Relaxed structures: Imm2 Cu2GeTe3(010) on I41/amd Mo2N(001)

3 cells of Cu2GeTe3(010) on 4 of Mo2N(001), with [100] along [100]; the film is strained by −0.6% and −3.6% in the plane and +2.1% along its normal. The learned potential PET-MAD placed the film on the substrate, for up to three pairs of terminations. DFT then relaxed up to 6 Å on each side of the interface, with the rest of the substrate held and the rest of the film rigid, and the same atoms of each slab alone.

The interface (12 Cu, 6 Ge, 48 Mo, 24 N and 18 Te atoms), relaxed in r2SCAN+rVV10:
108
Lattice="4.2552 0 0 0 17.021 0 0 0 38.4" pbc="T T F"
N 4.229 2.052 7.46
N 4.229 6.308 7.46
N 4.229 10.563 7.46
N 4.229 14.818 7.46
Mo 2.103 2.256 7.755
Mo 4.241 4.224 7.802
Mo 2.103 6.511 7.755
Mo 4.241 8.479 7.802
Mo 2.103 10.767 7.755
Mo 4.241 12.735 7.802
Mo 2.103 15.022 7.755
Mo 4.241 16.99 7.802
Mo 2.103 0.007 9.511
Mo 2.103 4.263 9.511
Mo 2.103 8.518 9.511
Mo 2.103 12.773 9.511
Mo 4.226 2.08 9.629
Mo 4.226 6.335 9.629
Mo 4.226 10.59 9.629
Mo 4.226 14.845 9.629
N 2.089 2.107 9.751
N 2.089 6.362 9.751
N 2.089 10.617 9.751
N 2.089 14.873 9.751
N 2.078 0.001 11.637
Mo 4.222 0.022 11.556
N 2.078 4.256 11.637
Mo 4.222 4.277 11.556
N 2.078 8.511 11.637
Mo 4.222 8.533 11.556
N 2.078 12.767 11.637
Mo 4.222 12.788 11.556
Mo 2.145 2.131 11.821
Mo 2.145 6.386 11.821
Mo 2.145 10.641 11.821
Mo 2.145 14.897 11.821
Mo 0.011 10.646 13.436
Mo 0.006 2.127 13.461
Mo 0.012 6.383 13.453
Mo 0.003 14.887 13.451
N 4.238 8.514 13.649
Mo 2.113 4.25 13.719
N 4.239 4.253 13.657
Mo 2.107 8.511 13.724
Mo 2.118 12.768 13.724
N 4.243 12.769 13.652
Mo 2.119 17.009 13.732
N 4.244 17.014 13.65
N 0.011 2.124 15.541
N 0.006 6.391 15.528
N 0.004 10.648 15.504
N 0.033 14.897 15.542
Mo 2.13 10.631 15.633
Mo 4.242 -0.002 15.749
Mo 2.138 2.093 15.661
Mo 2.136 6.39 15.653
Mo 4.211 8.513 15.742
Mo 2.155 14.944 15.682
Mo 4.211 4.257 15.758
Mo 4.232 12.77 15.778
Mo 2.116 4.244 17.507
Mo 2.086 8.52 17.515
Mo 4.162 10.582 17.543
Mo 2.124 12.751 17.476
Mo 4.162 2.15 17.585
Mo 4.141 6.381 17.581
Mo 4.116 14.944 17.59
Mo 2.108 17.007 17.554
N 2.045 2.122 17.714
N 2.025 6.392 17.706
N 2.041 10.687 17.723
N 2.019 14.825 17.831
Te 4.207 8.647 19.513
Te 0.008 16.969 19.516
Te 4.12 4.407 19.635
Cu 1.78 14.336 19.726
Cu 1.987 3.358 20.44
Cu 2.087 8.476 20.689
Ge 3.951 11.81 21.988
Te 1.824 13.656 22.174
Ge 3.954 0.408 22.466
Ge 3.954 6.179 22.473
Te 1.843 2.168 22.639
Te 1.834 7.842 23.037
Te 3.964 10.882 24.558
Cu 1.838 14.893 24.574
Cu 1.849 3.611 24.74
Te 3.978 4.92 24.78
Te 3.967 16.224 24.805
Cu 1.839 9.569 24.938
Cu 3.969 0.76 26.804
Te 1.841 2.101 26.771
Cu 3.969 6.434 26.804
Te 1.841 7.775 26.771
Cu 3.969 12.107 26.804
Te 1.841 13.448 26.771
Te 3.971 5.061 28.931
Te 3.971 10.734 28.931
Te 3.971 16.408 28.931
Ge 1.845 3.434 29.018
Ge 1.845 9.107 29.018
Ge 1.845 14.781 29.018
Cu 3.967 1.183 30.654
Cu 3.967 6.856 30.654
Cu 3.967 12.53 30.654
Te 1.839 2.313 31.332
Te 1.839 7.987 31.332
Te 1.839 13.661 31.332

The strained slab of Imm2 Cu2GeTe3(010) alone (12 Cu, 6 Ge and 18 Te atoms), relaxed in r2SCAN+rVV10:
36
Lattice="4.2552 0 0 0 17.021 0 0 0 25.6" pbc="T T F"
Te 3.981 4.7 7.224
Te 3.981 10.374 7.224
Te 3.981 16.047 7.224
Cu 1.853 3.573 7.9
Cu 1.853 9.246 7.9
Cu 1.853 14.92 7.9
Ge 3.981 0.169 9.531
Ge 3.981 5.843 9.531
Ge 3.981 11.516 9.531
Te 1.853 1.825 9.653
Te 1.853 7.498 9.653
Te 1.853 13.172 9.653
Cu 1.854 3.183 11.785
Te 3.981 4.511 11.786
Cu 1.854 8.857 11.785
Te 3.981 10.185 11.786
Cu 1.854 14.53 11.785
Te 3.981 15.859 11.786
Te 1.849 1.666 13.819
Te 1.849 7.34 13.819
Te 1.849 13.013 13.819
Cu 3.978 0.325 13.852
Cu 3.978 5.998 13.852
Cu 3.978 11.672 13.852
Te 3.979 4.625 15.979
Te 3.979 10.299 15.979
Te 3.979 15.973 15.979
Ge 1.853 2.998 16.066
Ge 1.853 8.672 16.066
Ge 1.853 14.346 16.066
Cu 3.975 0.747 17.702
Cu 3.975 6.421 17.702
Cu 3.975 12.095 17.702
Te 1.848 1.878 18.38
Te 1.848 7.552 18.38
Te 1.848 13.225 18.38
